Relaxed structures from a DFT study of an O dangling bond (backed by three Hf) near the interface of amorphous HfO2 on monolayer MoS2

They can include metastable forms and reference structures, such as a clean host or a free molecule. Learned potentials proposed many of the starting structures, and made any amorphous part.

A periodic cell (H15Hf92Mo32O192S64, charge -1), relaxed in HSE06+D3(BJ):
395
Lattice="12.6898 10.9897 0 -12.6898 10.9897 0 0 0 19.6023" pbc="T T T"
S 1.274 1.383 1.542
S -3.481 4.123 1.537
S -0.308 4.121 1.538
S -5.089 6.882 1.527
S -1.9 6.87 1.52
S 1.273 6.875 1.531
S 7.602 6.877 1.504
S -9.823 9.639 1.533
S -0.307 9.64 1.523
S 2.857 9.64 1.536
S 6.009 9.637 1.543
S 9.194 9.643 1.494
S -8.259 12.375 1.55
S -5.085 12.371 1.543
S 4.419 12.377 1.545
S 7.599 12.374 1.516
S 10.796 12.382 1.545
S -6.673 15.111 1.536
S -3.481 15.101 1.541
S -0.311 15.104 1.544
S 6.011 15.117 1.534
S -1.899 17.851 1.493
S 1.275 17.86 1.523
S -0.298 20.628 1.493
S 2.847 4.122 1.562
S 4.418 6.89 1.552
S -6.673 9.634 1.56
S -3.498 9.658 1.568
S -1.899 12.379 1.576
S 1.263 12.37 1.558
S 2.841 15.11 1.565
S 4.419 17.88 1.562
Mo 7.607 8.708 3.036
Mo -3.498 16.956 3.039
Mo -1.895 19.696 3.009
Mo 1.271 19.696 3.047
Mo -0.313 0.456 3.067
Mo -1.899 3.223 3.084
Mo 1.265 3.207 3.095
Mo -6.668 5.962 3.07
Mo -3.499 5.964 3.057
Mo -0.312 5.96 3.065
Mo 2.851 5.96 3.083
Mo 6.025 5.966 3.06
Mo -8.255 8.716 3.09
Mo -5.091 8.704 3.074
Mo -1.889 8.705 3.053
Mo 1.272 8.707 3.062
Mo 4.437 8.717 3.08
Mo -0.315 11.446 3.095
Mo -9.843 11.459 3.088
Mo -6.671 11.461 3.09
Mo -3.503 11.471 3.095
Mo 2.846 11.459 3.094
Mo 6.018 11.461 3.071
Mo 9.189 11.458 3.052
Mo -8.251 14.204 3.088
Mo -5.082 14.208 3.071
Mo -1.899 14.216 3.099
Mo 1.263 14.198 3.104
Mo 4.437 14.203 3.087
Mo 7.608 14.205 3.057
Mo 2.848 16.95 3.085
Mo -0.316 16.952 3.056
S 9.207 9.597 4.538
S 1.248 1.364 4.617
S -3.501 4.139 4.603
S -0.317 4.146 4.617
S 2.86 4.132 4.63
S -5.079 6.875 4.603
S -1.913 6.874 4.584
S 1.271 6.878 4.61
S 4.449 6.88 4.609
S 7.616 6.889 4.58
S -9.854 9.618 4.614
S -6.665 9.624 4.631
S -3.487 9.597 4.576
S -0.305 9.596 4.593
S 2.849 9.617 4.618
S 6.039 9.624 4.607
S -8.257 12.374 4.629
S -5.095 12.389 4.626
S -1.918 12.373 4.633
S 1.256 12.359 4.632
S 4.442 12.371 4.624
S 7.606 12.376 4.597
S 10.768 12.36 4.602
S -6.659 15.135 4.607
S -3.502 15.147 4.608
S -0.317 15.149 4.623
S 2.862 15.123 4.633
S 6.034 15.123 4.605
S -1.919 17.88 4.559
S 1.263 17.874 4.602
S 4.442 17.866 4.617
S -0.319 20.586 4.562
H -3.647 10.106 6.677
H 9.034 10.131 6.66
H -1.426 18.419 6.94
H -1.406 7.442 6.958
H -3.671 3.422 7.138
H -3.667 14.389 7.137
O 11.896 10.672 7.244
O -10.209 13.018 7.204
O 2.479 13.025 7.226
O -0.62 2.579 7.321
O -0.789 10.664 7.268
O 9.154 10.8 7.337
O -0.632 13.558 7.341
O -0.558 18.505 7.341
O -0.537 7.525 7.357
O -3.534 10.777 7.353
H 6.291 16.426 7.439
O -5.962 6.296 7.543
Hf -1.966 12.18 7.547
Hf 10.731 12.193 7.531
H -6.381 16.433 7.465
O 1.605 4.778 7.614
O 6.723 6.312 7.576
O 3.641 6.641 7.65
O 1.587 15.753 7.618
O 3.623 17.606 7.644
O -8.391 9.8 7.809
O 4.304 9.811 7.83
O -7.361 14.88 7.801
O 5.32 14.882 7.801
O -10.796 9.786 7.937
O -3.738 13.793 7.896
O 8.954 13.822 7.902
O 1.905 9.786 7.966
O -7.522 12.077 8.244
Hf 1.049 2.867 8.321
Hf 3.604 4.752 8.294
O -1.675 5.015 8.339
Hf -9.603 11.507 8.301
Hf 3.087 11.514 8.324
O 5.161 12.097 8.262
Hf 1.034 13.847 8.344
Hf 3.585 15.718 8.293
O -1.696 16.003 8.329
Hf -0.028 9.294 8.412
Hf -0.045 20.282 8.384
O -5.128 8.975 8.486
O 7.553 9.009 8.479
Hf 0.104 5.83 8.568
Hf -9.456 8.234 8.612
Hf 0.086 16.814 8.562
Hf 3.257 8.239 8.652
Hf -6.106 13.58 8.657
Hf 6.586 13.596 8.667
Hf -6.717 10.212 8.834
Hf 5.971 10.243 8.854
O 1.272 18.522 9.04
O 1.293 7.526 9.065
O -5.197 11.656 9.244
O 7.493 11.683 9.237
O 1.055 1.132 9.287
Hf -5.487 7.038 9.258
Hf 7.2 7.088 9.274
O 1.059 12.107 9.309
O -3.58 6.435 9.432
O -1.98 8.843 9.407
Hf -3.588 10.051 9.405
Hf 9.101 10.076 9.396
O -2.226 11.698 9.441
O 10.467 11.716 9.425
O -3.598 17.42 9.441
O -1.99 19.842 9.387
O 2.968 3.223 9.575
Hf -3.075 4.41 9.605
O -7.396 8.083 9.551
O 5.296 8.106 9.592
O 2.951 14.201 9.594
O -5.197 15.348 9.564
Hf -3.077 15.399 9.608
O 7.481 15.397 9.563
O 0.565 4.261 9.881
O 0.534 15.246 9.875
O 3.722 5.551 10.18
O 3.717 16.519 10.179
O -9.527 11.167 10.303
O 3.179 11.156 10.325
O 0.435 20.716 10.329
O -0.481 6.548 10.449
O 0.452 9.709 10.363
O -0.482 17.539 10.442
O -6.741 13.519 10.521
O 5.956 13.541 10.528
O -1.577 3.202 10.576
O -1.591 14.181 10.591
O 3.052 19.284 10.724
O 3.065 8.277 10.774
O 8.453 8.553 10.841
O -6.904 10.559 10.764
O 5.803 10.591 10.788
Hf -2.463 7.351 10.94
O -4.231 8.535 10.856
Hf -2.467 18.348 10.931
O -4.136 13.611 11.032
O 8.559 13.653 11.006
O -6.207 6.226 11.082
O 6.497 6.218 11.076
Hf 0.886 7.942 11.184
Hf -11.525 11.522 11.177
Hf 1.185 11.506 11.201
Hf 0.867 18.955 11.163
Hf 4.624 6.973 11.332
O -3.809 10.921 11.312
O 8.874 10.948 11.295
Hf -2.376 12.548 11.324
Hf 10.31 12.567 11.312
Hf 4.61 17.981 11.273
O -2.418 5.346 11.375
Hf -5.586 12.043 11.418
Hf 7.112 12.069 11.44
O -2.418 16.339 11.367
Hf 2.967 3.988 11.458
Hf 2.975 14.971 11.476
Hf -0.475 4.673 11.631
Hf -5.835 15.14 11.555
Hf 6.859 15.156 11.568
Hf -0.485 15.658 11.639
Hf -8.656 10.204 11.845
Hf 4.062 10.2 11.873
O 1.534 5.415 11.964
O 1.518 16.371 11.966
O 1.814 2.297 12.087
O -1.037 8.263 12.119
O 1.823 13.278 12.107
O -1.031 19.26 12.098
O -0.639 0.784 12.175
O -0.628 11.752 12.193
O 4.905 4.26 12.288
O 4.908 15.21 12.31
O -7.497 8.6 12.488
O 5.258 8.612 12.488
O -10.623 10.236 12.461
O 2.099 10.242 12.494
Hf -4.4 9.305 12.763
Hf 8.28 9.303 12.765
O -4.484 4.709 13.048
O -3.388 7.407 12.999
O 1.537 7.878 13.031
O -8.134 11.637 13.013
O -5.817 13.413 13.038
O 6.894 13.44 13.036
O -4.483 15.66 13.024
O -3.382 18.394 12.967
O 1.537 18.861 13.008
O 4.585 11.617 13.06
O 3.77 17.508 13.108
O 3.806 6.558 13.188
O -5.555 10.868 13.161
O 7.168 10.894 13.192
O -2.854 12.675 13.302
O 9.82 12.714 13.284
O -0.348 3.586 13.355
O -0.354 14.564 13.362
O -2.714 9.835 13.534
O 9.981 9.854 13.469
O 2.814 4.024 13.675
O -0.467 6.158 13.658
O 2.801 15.013 13.697
O -0.473 17.136 13.656
Hf 1.822 6.072 13.991
Hf 1.783 17.057 13.978
Hf -1.609 18.944 14.046
Hf 1.351 2.594 14.137
Hf -1.597 7.952 14.055
Hf -1.475 11.347 14.14
Hf 11.188 11.363 14.123
Hf 1.338 13.588 14.145
O -6.643 5.961 14.203
O 6.054 5.977 14.209
Hf -7.689 7.722 14.317
Hf -4.121 14.003 14.276
Hf 8.564 14.041 14.285
Hf -4.604 6.317 14.415
Hf 5.128 7.8 14.366
O -5.502 8.327 14.377
O 7.249 8.318 14.395
Hf 1.646 9.446 14.389
Hf -6.779 11.904 14.418
Hf 4.661 15.464 14.45
Hf -4.593 17.276 14.387
Hf 1.608 20.441 14.362
Hf 4.664 4.5 14.456
O -0.39 9.599 14.51
Hf 5.938 11.871 14.477
O -0.406 20.613 14.473
O -10.953 11.522 14.655
O 1.737 11.525 14.673
O -9.134 9.085 14.827
O 3.596 9.08 14.841
O -2.648 6.204 15.146
O -7.877 13.503 15.128
O 4.818 13.499 15.147
O -2.67 17.171 15.117
Hf -1.084 4.787 15.177
Hf -1.111 15.797 15.209
O -0.214 1.759 15.328
O 0.969 4.547 15.313
O -0.216 12.739 15.345
O 0.953 15.552 15.327
O -2.473 3.294 15.443
O 1.379 7.532 15.369
O 3.457 16.86 15.449
O 1.311 18.526 15.356
O -4.83 4.582 15.533
O 3.436 5.79 15.508
O -5.126 12.747 15.516
O 7.528 12.851 15.541
O -2.474 14.264 15.456
O -4.856 15.503 15.49
O -6.987 10.321 15.629
O 5.71 10.303 15.677
O -2.468 11.518 15.815
O 10.202 11.555 15.788
O -2.607 19.706 15.771
O -2.619 8.709 15.889
O 2.289 2.578 16.097
O 2.286 13.582 16.107
O -7.469 7.808 16.352
O 5.306 7.814 16.395
O -0.635 6.49 16.463
O 7.886 6.896 16.46
O -4.818 7.015 16.504
Hf -5.674 8.936 16.533
O -0.721 17.504 16.483
O -11.053 9.665 16.621
O 1.702 9.669 16.638
O -7.37 15.496 16.592
O 5.304 15.533 16.59
Hf 7.176 8.882 16.738
Hf -11.413 11.696 16.7
Hf 1.328 11.702 16.714
Hf -8.829 9.501 16.835
Hf 3.952 9.51 16.844
Hf -1.444 2.066 17.026
Hf -1.428 13.06 17.031
O -0.815 4.051 17.149
Hf -2.421 7.123 17.129
O 8.084 10.625 17.052
Hf -8.438 13.415 17.086
Hf 4.256 13.451 17.101
Hf -2.582 18.163 17.141
O -4.572 10.454 17.178
O -0.828 15.041 17.168
Hf 0.784 18.702 17.238
Hf 1.258 3.965 17.283
Hf -5.476 5.13 17.334
Hf 0.907 7.705 17.255
Hf 10.213 10.16 17.318
O -9.351 11.506 17.296
O 3.374 11.527 17.305
Hf 1.245 14.967 17.292
Hf -5.444 16.025 17.318
Hf -2.355 10.169 17.362
O -0.566 11.11 17.411
O 12.069 11.116 17.394
Hf 3.804 16.996 17.432
Hf 3.846 5.958 17.462
Hf -4.905 12.494 17.48
Hf 7.766 12.604 17.508
O 3.113 7.896 17.796
O 1.642 16.91 17.838
O 3.053 18.908 17.805
O 1.695 5.889 17.874
O -0.932 8.449 17.935
O -6.857 12.513 17.884
O 5.82 12.575 17.936
O -1.084 19.465 17.946
O 0.587 2.196 18.006
O 3.291 3.956 18.049
O 0.588 13.189 18.012
O 3.271 14.999 18.036
O 8.928 8.597 18.06
O -7.069 9.491 18.111
O -4.838 14.371 18.109
O -3.48 5.668 18.202
O 5.684 9.507 18.171
O -2.91 12.231 18.184
O 9.74 12.32 18.179
O 7.792 14.487 18.166
O -3.497 16.602 18.209
O -3.474 8.529 18.365
H -6.898 10.386 18.435
O 5.722 6.034 18.528
O -7.027 6.126 18.517
H 5.844 10.407 18.483
H -3.128 4.861 18.583
H -3.094 15.825 18.599
H -6.871 6.925 19.026
H 5.909 6.757 19.13
H -3.393 8.362 19.304
